Relaxed crystal structures

InSb2Se (C2/m), relaxed in rev-vdW-DF2:
{"group": "C2/m", "cell": {"a": 13.41, "b": 4.184, "c": 9.271, "beta": 115.46}, "sites": [["In", "4i", 0.1286, 0, 0.3651], ["Sb", "4i", 0.1125, 0, 0.8392], ["Sb", "4i", 0.3791, 0, 0.9401], ["Se", "4i", 0.3493, 0, 0.4323]]}

Cs2InSbCl6 (Fm-3m), relaxed in rev-vdW-DF2:
{"group": "Fm-3m", "cell": {"a": 11.139}, "sites": [["Cs", "8c", 0.25, 0.25, 0.25], ["In", "4b", 0.5, 0.5, 0.5], ["Sb", "4a", 0, 0, 0], ["Cl", "24e", 0.2391, 0, 0]]}

Cs2NaSbCl6 (Fm-3m), relaxed in rev-vdW-DF2:
{"group": "Fm-3m", "cell": {"a": 10.743}, "sites": [["Cs", "8c", 0.25, 0.25, 0.25], ["Na", "4b", 0.5, 0.5, 0.5], ["Sb", "4a", 0, 0, 0], ["Cl", "24e", 0.2469, 0, 0]]}

Cs2NaSbF6 (Fm-3m), relaxed in rev-vdW-DF2:
{"group": "Fm-3m", "cell": {"a": 9.116}, "sites": [["Cs", "8c", 0.25, 0.25, 0.25], ["Na", "4b", 0.5, 0.5, 0.5], ["Sb", "4a", 0, 0, 0], ["F", "24e", 0.2437, 0, 0]]}

Rb2LiSbF6 (Fm-3m), relaxed in rev-vdW-DF2:
{"group": "Fm-3m", "cell": {"a": 8.623}, "sites": [["Rb", "8c", 0.25, 0.25, 0.25], ["Li", "4b", 0.5, 0.5, 0.5], ["Sb", "4a", 0, 0, 0], ["F", "24e", 0.2566, 0, 0]]}

CsSb(SO4)2 (P-3), relaxed in rev-vdW-DF2:
{"group": "P-3", "cell": {"a": 5.092, "c": 8.978}, "sites": [["Sb", "1a", 0, 0, 0], ["Cs", "1b", 0, 0, 0.5], ["S", "2d", "1/3", "2/3", 0.2152], ["O", "2d", "1/3", "2/3", 0.3783], ["O", "6g", 0.324, 0.3838, 0.1573]]}

CsBe2SbF8 (P-3), relaxed in rev-vdW-DF2:
{"group": "P-3", "cell": {"a": 5.054, "c": 9.038}, "sites": [["Sb", "1a", 0, 0, 0], ["Cs", "1b", 0, 0, 0.5], ["Be", "2d", "1/3", "2/3", 0.2194], ["F", "2d", "1/3", "2/3", 0.385], ["F", "6g", 0.3185, 0.3673, 0.1525]]}

Na3Li3Sb2F12 (Ia-3d), relaxed in rev-vdW-DF2:
{"group": "Ia-3d", "cell": {"a": 12.991}, "sites": [["Na", "24c", 0.125, 0, 0.25], ["Li", "24d", 0.375, 0, 0.25], ["Sb", "16a", 0, 0, 0], ["F", "96h", 0.9694, 0.0585, 0.1571]]}

Cs2KSbF6 (I4/m), relaxed in rev-vdW-DF2:
{"group": "I4/m", "cell": {"a": 6.686, "c": 9.591}, "sites": [["Cs", "4d", 0, 0.5, 0.25], ["K", "2b", 0, 0, 0.5], ["Sb", "2a", 0, 0, 0], ["F", "4e", 0, 0, 0.2314], ["F", "8h", 0.1902, 0.2714, 0]]}

GaSb(BO3)2 (R-3), relaxed in rev-vdW-DF2:
{"group": "R-3", "cell": {"a": 4.829, "c": 15.567}, "sites": [["Sb", "3a", 0, 0, 0], ["Ga", "3b", 0, 0, 0.5], ["B", "6c", 0, 0, 0.2393], ["O", "18f", 0.2669, 0.9641, 0.242]]}

AlSb(BO3)2 (R-3), relaxed in rev-vdW-DF2:
{"group": "R-3", "cell": {"a": 4.769, "c": 15.291}, "sites": [["Sb", "3a", 0, 0, 0], ["Al", "3b", 0, 0, 0.5], ["B", "6c", 0, 0, 0.2376], ["O", "18f", 0.263, 0.9522, 0.2401]]}

AlSb(BO3)2 (C2), relaxed in rev-vdW-DF2:
{"group": "C2", "cell": {"a": 7.598, "b": 5.262, "c": 6.773, "beta": 106.45}, "sites": [["Al", "2a", 0, 0, 0], ["Sb", "2b", 0, 0.2732, 0.5], ["B", "4c", 0.2557, 0.352, 0.2217], ["O", "4c", 0.1002, 0.2028, 0.2155], ["O", "4c", 0.344, 0.3112, 0.0778], ["O", "4c", 0.3022, 0.519, 0.385]]}

AlSb(BO3)2 (C2/c), relaxed in rev-vdW-DF2:
{"group": "C2/c", "cell": {"a": 8.94, "b": 8.407, "c": 4.964, "beta": 106.03}, "sites": [["Sb", "4e", 0, 0.3215, 0.25], ["Al", "4e", 0, 0.9003, 0.25], ["B", "8f", 0.2849, 0.0902, 0.2152], ["O", "8f", 0.1151, 0.0762, 0.1314], ["O", "8f", 0.3548, 0.2439, 0.2995], ["O", "8f", 0.3471, 0.0198, -0.0153]]}
